Relaxed structures from a DFT study of In on Ga's site at the antiphase boundary on (110) in GaSb (F-43m)

They can include metastable forms, forms that only their symmetry keeps from distorting, and reference structures, such as a clean host or a free molecule. Many lattices were held, and may come from another functional. Learned potentials proposed many of the starting structures, and made any amorphous part.

A periodic cell with the fault and a point defect at one site (63 Ga, 1 In and 64 Sb atoms), relaxed in r2SCAN:
128
Lattice="8.673 -6.1327 0 8.673 6.1327 0 0 0 34.7238" pbc="T T T"
Sb 4.331 -1.487 1.048
Sb 13.015 -1.487 1.048
Sb 8.673 4.652 1.029
Ga 6.507 -3.01 1.055
Ga 10.839 -3.01 1.055
Sb 8.673 -1.477 1.053
Ga 6.508 3.113 1.053
Ga 10.839 3.113 1.053
Ga 8.674 -6.076 3.186
Sb 6.509 -4.537 3.225
Sb 10.838 -4.537 3.225
Ga 8.674 0.049 3.225
Ga 4.32 0.051 3.207
Ga 13.027 0.051 3.207
Sb 6.493 1.567 3.213
Sb 10.854 1.567 3.214
Sb 8.674 4.606 5.297
Ga 6.484 -2.954 5.363
Ga 10.863 -2.954 5.363
Sb 8.674 -1.456 5.409
Sb 4.318 -1.436 5.397
Sb 13.029 -1.436 5.397
Ga 6.492 3.121 5.361
Ga 10.855 3.121 5.361
Sb 6.525 1.506 7.494
Sb 10.823 1.506 7.494
Sb 2.266 1.584 7.488
Sb 15.081 1.584 7.488
Ga 8.674 -0.053 7.681
Ga 4.364 -0.042 7.681
Ga 12.984 -0.042 7.681
In 8.674 6.068 7.693
Ga 4.328 -1.459 9.665
Ga 8.674 -1.476 9.654
Ga 13.019 -1.46 9.665
Ga 8.674 4.566 9.775
Sb 6.492 -3.009 9.857
Sb 10.855 -3.009 9.857
Sb 6.482 3.069 9.863
Sb 10.866 3.068 9.864
Sb 4.322 -0.076 11.942
Sb 8.674 -0.073 11.927
Sb 13.026 -0.076 11.942
Ga 6.493 1.437 11.964
Ga 10.855 1.437 11.964
Ga 2.167 1.462 11.952
Ga 15.181 1.463 11.952
Sb 8.674 6.062 11.967
Sb 6.507 -3.117 14.106
Sb 10.84 -3.117 14.106
Ga 4.331 -1.594 14.114
Ga 8.674 -1.582 14.107
Ga 13.016 -1.594 14.113
Sb 6.509 3.007 14.109
Sb 10.838 3.007 14.109
Ga 8.674 4.547 14.135
Sb 4.336 -0.055 16.276
Sb 8.674 -0.056 16.277
Sb 13.011 -0.055 16.276
Ga 2.169 1.479 16.273
Ga 6.506 1.475 16.275
Ga 10.841 1.475 16.275
Ga 15.179 1.479 16.273
Sb 8.674 6.079 16.294
Sb 6.505 -3.119 18.438
Sb 10.843 -3.119 18.438
Ga 4.336 -1.587 18.443
Ga 8.674 -1.589 18.442
Ga 13.011 -1.587 18.443
Sb 6.505 3.012 18.439
Sb 10.842 3.012 18.439
Ga 8.674 4.544 18.454
Sb 8.674 -0.05 20.606
Sb 4.337 -0.049 20.608
Sb 13.011 -0.049 20.608
Ga 2.169 1.484 20.605
Ga 6.506 1.483 20.606
Ga 10.842 1.483 20.606
Ga 15.179 1.484 20.605
Sb 8.674 6.084 20.613
Sb 6.505 -3.133 22.78
Sb 10.842 -3.133 22.78
Ga 4.337 -1.607 22.757
Ga 8.674 -1.607 22.756
Ga 13.011 -1.607 22.757
Sb 6.506 2.999 22.78
Sb 10.842 2.999 22.78
Ga 8.674 4.526 22.76
Sb 8.674 -6.098 24.859
Sb 4.337 0.034 24.859
Sb 8.674 0.034 24.859
Sb 13.011 0.034 24.859
Ga 6.505 -4.546 25.042
Ga 10.842 -4.546 25.042
Ga 6.505 1.586 25.042
Ga 10.842 1.586 25.042
Ga 6.504 -3.12 27.009
Ga 10.842 -3.12 27.009
Ga 6.505 3.013 27.009
Ga 10.842 3.013 27.009
Sb 4.337 -1.568 27.193
Sb 8.673 -1.569 27.193
Sb 13.01 -1.568 27.193
Sb 8.673 4.564 27.191
Ga 8.673 -6.059 29.29
Sb 6.505 -4.533 29.271
Sb 10.841 -4.533 29.271
Ga 4.336 0.074 29.295
Ga 8.673 0.072 29.296
Ga 13.01 0.074 29.295
Sb 6.505 1.599 29.271
Sb 10.841 1.599 29.271
Ga 6.504 -3.019 31.447
Ga 10.843 -3.019 31.447
Sb 4.336 -1.485 31.443
Sb 8.673 -1.488 31.444
Sb 13.01 -1.485 31.443
Ga 6.504 3.113 31.446
Ga 10.842 3.113 31.445
Sb 8.673 4.645 31.434
Ga 8.673 -6.081 33.593
Sb 6.505 -4.549 33.614
Sb 10.841 -4.548 33.614
Ga 4.335 0.051 33.609
Ga 8.673 0.05 33.608
Ga 13.011 0.051 33.609
Sb 6.505 1.58 33.611
Sb 10.841 1.581 33.611

A periodic cell with the fault and a point defect at one site (63 Ga, 1 In and 64 Sb atoms), relaxed in r2SCAN:
128
Lattice="8.673 -6.1327 0 8.673 6.1327 0 0 0 34.7238" pbc="T T T"
Ga 6.523 -3.015 1.043
Ga 10.843 -3.014 1.022
Sb 4.35 -1.5 1.043
Ga 6.488 3.117 1.043
Sb 8.662 4.633 1.044
Sb 8.679 -1.473 1.054
Sb 13.005 -1.473 1.054
Ga 10.842 3.115 1.062
Sb 2.169 1.512 3.123
Ga 8.659 -6.109 3.211
Sb 6.523 -4.527 3.22
Ga 4.352 0.024 3.21
Ga 8.653 0.078 3.213
Ga 13.032 0.078 3.213
Sb 6.489 1.605 3.221
Sb 10.842 1.584 3.234
Ga 6.475 -2.985 5.39
In 10.843 -2.994 5.393
Sb 4.318 -1.459 5.414
Sb 8.569 -1.38 5.416
Sb 13.115 -1.38 5.416
Ga 6.536 3.148 5.39
Ga 10.842 3.137 5.391
Sb 8.693 4.674 5.414
Sb 6.494 1.522 7.515
Sb 10.841 1.501 7.501
Sb 15.189 1.523 7.515
Sb 2.169 1.424 7.613
Ga 4.363 -0.083 7.706
Ga 8.654 -0.026 7.705
Ga 13.029 -0.026 7.704
Ga 8.647 6.051 7.706
Ga 4.356 -1.501 9.673
Ga 8.677 -1.472 9.664
Ga 13.006 -1.472 9.663
Ga 8.653 4.632 9.673
Sb 10.841 3.101 9.84
Sb 6.526 -3.037 9.865
Sb 10.841 -3.028 9.879
Sb 6.484 3.096 9.865
Sb 4.331 -0.074 11.93
Sb 8.676 -0.063 11.93
Sb 13.007 -0.063 11.93
Ga 10.841 1.466 11.949
Sb 8.679 6.059 11.93
Ga 6.498 1.45 11.96
Ga 15.185 1.45 11.96
Ga 2.168 1.462 11.973
Sb 6.507 -3.115 14.103
Sb 10.841 -3.115 14.119
Ga 4.336 -1.585 14.107
Ga 8.674 -1.581 14.105
Ga 13.009 -1.581 14.105
Sb 6.503 3.018 14.103
Sb 10.841 3.016 14.104
Ga 8.674 4.548 14.107
Sb 4.337 -0.052 16.273
Sb 8.672 -0.05 16.272
Sb 13.011 -0.051 16.273
Ga 2.168 1.479 16.279
Ga 6.504 1.483 16.269
Ga 10.841 1.479 16.269
Ga 15.179 1.482 16.27
Sb 8.673 6.081 16.273
Sb 6.506 -3.117 18.435
Sb 10.842 -3.116 18.439
Ga 4.337 -1.586 18.438
Ga 8.673 -1.585 18.437
Ga 13.01 -1.585 18.438
Sb 6.505 3.015 18.435
Sb 10.842 3.015 18.433
Ga 8.673 4.547 18.437
Sb 4.337 -0.049 20.604
Sb 8.674 -0.048 20.603
Sb 13.011 -0.048 20.604
Ga 2.169 1.484 20.603
Ga 6.505 1.484 20.602
Ga 10.842 1.485 20.601
Ga 15.18 1.484 20.602
Sb 8.674 6.083 20.603
Sb 6.506 -3.134 22.777
Sb 10.842 -3.133 22.776
Ga 4.338 -1.608 22.753
Ga 8.674 -1.606 22.753
Ga 13.011 -1.607 22.753
Sb 6.506 2.999 22.777
Sb 10.842 2.998 22.777
Ga 8.674 4.525 22.753
Sb 8.675 -6.1 24.855
Sb 4.338 0.033 24.855
Sb 8.674 0.034 24.856
Sb 13.011 0.034 24.856
Ga 6.507 -4.548 25.039
Ga 10.843 -4.547 25.037
Ga 6.505 1.585 25.039
Ga 10.843 1.585 25.04
Ga 6.507 -3.121 27.006
Ga 10.843 -3.119 27.001
Ga 6.505 3.012 27.006
Ga 10.843 3.011 27.008
Sb 4.338 -1.569 27.19
Sb 8.674 -1.569 27.191
Sb 13.011 -1.568 27.191
Sb 8.674 4.563 27.19
Ga 8.674 -6.062 29.292
Sb 6.507 -4.534 29.269
Sb 10.843 -4.536 29.259
Ga 4.338 0.071 29.292
Ga 8.673 0.072 29.294
Ga 13.012 0.073 29.294
Sb 6.505 1.599 29.269
Sb 10.842 1.597 29.27
Ga 6.508 -3.021 31.445
Ga 10.843 -3.019 31.428
Sb 4.338 -1.49 31.44
Sb 8.675 -1.486 31.444
Sb 13.01 -1.485 31.444
Ga 6.504 3.112 31.445
Ga 10.843 3.112 31.444
Sb 8.674 4.643 31.441
Ga 8.678 -6.089 33.607
Sb 6.512 -4.556 33.609
Sb 10.843 -4.55 33.588
Ga 4.335 0.044 33.606
Ga 8.676 0.054 33.609
Ga 13.009 0.054 33.609
Sb 6.5 1.577 33.609
Sb 10.843 1.587 33.614

A periodic cell with the fault and a point defect at one site (63 Ga, 1 In and 64 Sb atoms), relaxed in r2SCAN:
128
Lattice="8.673 -6.1327 0 8.673 6.1327 0 0 0 34.7238" pbc="T T T"
Sb 8.675 4.576 0.949
Ga 6.486 -2.987 1.047
Ga 10.863 -2.987 1.047
Sb 4.321 -1.46 1.049
Sb 13.027 -1.46 1.047
Ga 6.49 3.091 1.043
Ga 10.859 3.091 1.043
Sb 8.674 -1.481 1.063
In 8.674 -6.09 3.237
Sb 6.403 -4.468 3.238
Sb 10.943 -4.47 3.238
Ga 8.675 0.047 3.235
Ga 4.367 0.055 3.235
Ga 12.982 0.053 3.235
Sb 6.524 1.586 3.237
Sb 10.826 1.587 3.237
Ga 6.483 -2.962 5.413
Ga 10.864 -2.963 5.412
Sb 8.674 -1.464 5.416
Sb 4.317 -1.442 5.43
Sb 13.03 -1.443 5.431
Ga 6.491 3.111 5.417
Ga 10.857 3.111 5.418
Sb 8.674 4.591 5.533
Sb 2.164 1.509 7.506
Sb 6.491 1.477 7.519
Sb 10.857 1.477 7.52
Sb 15.183 1.509 7.508
Ga 4.317 -0.055 7.706
Ga 8.674 -0.06 7.686
Ga 13.031 -0.056 7.706
Ga 8.673 6.088 7.733
Ga 4.329 -1.488 9.666
Ga 8.674 -1.478 9.661
Ga 13.019 -1.489 9.667
Ga 8.674 4.658 9.691
Sb 6.506 -3.029 9.847
Sb 10.842 -3.03 9.847
Sb 6.511 3.093 9.848
Sb 10.836 3.093 9.848
Sb 4.336 -0.068 11.926
Sb 8.674 -0.069 11.927
Sb 13.012 -0.069 11.926
Sb 8.673 6.067 11.948
Ga 2.169 1.461 11.95
Ga 6.506 1.456 11.952
Ga 10.841 1.456 11.952
Ga 15.178 1.461 11.95
Sb 6.504 -3.114 14.101
Sb 10.843 -3.114 14.101
Ga 4.336 -1.581 14.103
Ga 8.674 -1.584 14.102
Ga 13.011 -1.581 14.103
Sb 6.505 3.017 14.101
Sb 10.842 3.017 14.101
Ga 8.673 4.549 14.116
Sb 4.336 -0.051 16.271
Sb 8.673 -0.051 16.269
Sb 13.01 -0.05 16.271
Ga 2.169 1.483 16.267
Ga 6.504 1.481 16.267
Ga 10.842 1.481 16.267
Ga 15.178 1.483 16.267
Sb 8.673 6.084 16.277
Sb 6.504 -3.116 18.432
Sb 10.842 -3.116 18.432
Ga 4.336 -1.584 18.436
Ga 8.673 -1.584 18.434
Ga 13.01 -1.584 18.436
Sb 6.505 3.015 18.432
Sb 10.841 3.015 18.432
Ga 8.673 4.548 18.439
Sb 4.336 -0.048 20.601
Sb 8.673 -0.049 20.6
Sb 13.01 -0.048 20.601
Ga 2.168 1.486 20.598
Ga 6.505 1.484 20.598
Ga 10.841 1.484 20.598
Ga 15.178 1.485 20.598
Sb 8.673 6.085 20.601
Ga 8.673 4.525 22.748
Sb 6.505 -3.133 22.774
Sb 10.842 -3.133 22.774
Ga 4.336 -1.607 22.75
Ga 8.673 -1.607 22.75
Ga 13.01 -1.607 22.75
Sb 6.505 2.998 22.774
Sb 10.841 2.998 22.774
Sb 8.674 -6.098 24.847
Sb 4.337 0.033 24.852
Sb 8.674 0.033 24.853
Sb 13.011 0.033 24.852
Ga 6.506 -4.547 25.036
Ga 10.842 -4.547 25.037
Ga 6.505 1.585 25.036
Ga 10.843 1.585 25.036
Ga 6.504 -3.121 27.004
Ga 10.844 -3.121 27.005
Ga 6.505 3.011 27.003
Ga 10.844 3.011 27.003
Sb 4.337 -1.568 27.187
Sb 8.674 -1.571 27.188
Sb 13.011 -1.569 27.187
Sb 8.674 4.563 27.178
Ga 8.675 -6.061 29.273
Sb 6.507 -4.533 29.267
Sb 10.842 -4.533 29.268
Ga 4.336 0.072 29.29
Ga 8.675 0.07 29.289
Ga 13.013 0.071 29.29
Sb 6.507 1.595 29.264
Sb 10.843 1.595 29.264
Ga 6.509 -3.017 31.443
Ga 10.841 -3.017 31.444
Sb 4.333 -1.493 31.436
Sb 8.675 -1.483 31.443
Sb 13.017 -1.493 31.436
Ga 6.51 3.107 31.44
Ga 10.84 3.107 31.441
Sb 8.675 4.645 31.417
Ga 8.674 -6.081 33.574
Sb 6.511 -4.54 33.613
Sb 10.838 -4.541 33.614
Ga 4.321 0.05 33.594
Ga 8.675 0.047 33.614
Ga 13.028 0.05 33.594
Sb 6.495 1.565 33.602
Sb 10.855 1.565 33.602

A periodic cell with the fault and a point defect at one site (63 Ga, 1 In and 64 Sb atoms), relaxed in r2SCAN:
128
Lattice="8.673 -6.1327 0 8.673 6.1327 0 0 0 34.7238" pbc="T T T"
Ga 6.478 -3.01 1.069
In 10.843 -3.017 1.072
Sb 4.322 -1.477 1.066
Sb 8.572 -1.399 1.066
Sb 13.113 -1.398 1.067
Ga 6.535 3.125 1.069
Ga 10.844 3.116 1.069
Sb 8.693 4.655 1.066
Sb 10.843 1.585 3.241
Ga 8.658 -6.112 3.262
Sb 6.525 -4.527 3.256
Ga 4.354 0.021 3.263
Ga 8.653 0.079 3.258
Ga 13.033 0.08 3.258
Sb 6.488 1.605 3.254
Sb 2.17 1.507 3.356
Ga 6.524 -2.994 5.419
Ga 10.843 -2.989 5.436
Sb 4.351 -1.485 5.438
Sb 8.679 -1.455 5.425
Sb 13.007 -1.456 5.425
Ga 6.489 3.137 5.419
Ga 10.843 3.137 5.398
Sb 8.662 4.648 5.438
Sb 2.169 1.503 7.53
Sb 6.501 1.491 7.514
Sb 10.843 1.501 7.507
Sb 15.186 1.491 7.514
Ga 4.334 -0.058 7.695
Ga 8.677 -0.052 7.692
Ga 13.009 -0.051 7.692
Ga 8.679 6.073 7.695
Ga 4.337 -1.483 9.662
Ga 8.675 -1.479 9.661
Ga 13.01 -1.48 9.66
Ga 8.676 4.65 9.664
Sb 6.507 -3.033 9.845
Sb 6.505 3.1 9.845
Sb 10.843 3.098 9.847
Sb 10.842 -3.031 9.862
Sb 4.337 -0.068 11.925
Sb 8.672 -0.067 11.924
Sb 13.012 -0.067 11.924
Ga 6.504 1.46 11.948
Ga 10.842 1.457 11.949
Ga 15.179 1.46 11.948
Sb 8.673 6.065 11.925
Ga 2.169 1.458 11.958
Sb 6.505 -3.115 14.098
Sb 10.841 -3.114 14.103
Ga 4.337 -1.582 14.101
Ga 8.673 -1.581 14.1
Ga 13.01 -1.581 14.101
Sb 6.504 3.018 14.098
Sb 10.841 3.018 14.097
Ga 8.672 4.55 14.1
Sb 4.336 -0.05 16.268
Sb 8.672 -0.049 16.267
Sb 13.009 -0.049 16.267
Ga 2.167 1.482 16.266
Ga 6.504 1.482 16.264
Ga 10.841 1.483 16.264
Ga 15.178 1.482 16.264
Sb 8.673 6.082 16.267
Sb 6.505 -3.116 18.429
Sb 10.841 -3.115 18.429
Ga 4.336 -1.584 18.433
Ga 8.672 -1.583 18.432
Ga 13.009 -1.583 18.433
Sb 6.504 3.017 18.429
Sb 10.841 3.017 18.429
Ga 8.672 4.548 18.432
Sb 4.336 -0.048 20.598
Sb 8.672 -0.047 20.597
Sb 13.01 -0.047 20.598
Ga 2.168 1.485 20.592
Ga 6.504 1.485 20.595
Ga 10.841 1.486 20.596
Ga 15.178 1.485 20.595
Sb 8.673 6.085 20.597
Ga 4.337 -1.607 22.748
Ga 8.673 -1.606 22.746
Ga 13.01 -1.606 22.748
Ga 8.673 4.526 22.746
Sb 6.505 -3.133 22.771
Sb 10.841 -3.132 22.764
Sb 6.505 2.999 22.771
Sb 10.841 2.999 22.772
Sb 8.673 -6.1 24.848
Sb 4.337 0.033 24.849
Sb 8.672 0.034 24.85
Sb 13.011 0.034 24.85
Ga 6.506 -4.546 25.033
Ga 10.841 -4.547 25.023
Ga 6.504 1.586 25.033
Ga 10.842 1.584 25.034
Ga 6.508 -3.121 27.001
Ga 10.842 -3.118 26.985
Ga 6.503 3.012 27.001
Ga 10.843 3.011 27.001
Sb 4.338 -1.571 27.183
Sb 8.675 -1.567 27.185
Sb 13.009 -1.567 27.186
Sb 8.674 4.561 27.182
Sb 10.842 -4.534 29.241
Ga 8.678 -6.067 29.286
Sb 6.513 -4.54 29.261
Ga 4.334 0.068 29.286
Ga 8.676 0.076 29.288
Ga 13.009 0.076 29.289
Sb 6.5 1.594 29.261
Sb 10.843 1.603 29.267
Ga 6.524 -3.019 31.429
Ga 10.842 -3.018 31.409
Sb 4.35 -1.503 31.43
Sb 8.68 -1.476 31.442
Sb 13.005 -1.476 31.442
Ga 6.488 3.114 31.429
Ga 10.843 3.111 31.449
Sb 8.662 4.629 31.43
Sb 2.17 1.511 33.511
Ga 8.658 -6.108 33.596
Sb 6.523 -4.526 33.607
Ga 4.354 0.025 33.595
Ga 8.653 0.081 33.599
Ga 13.032 0.081 33.599
Sb 6.489 1.607 33.608
Sb 10.843 1.586 33.622
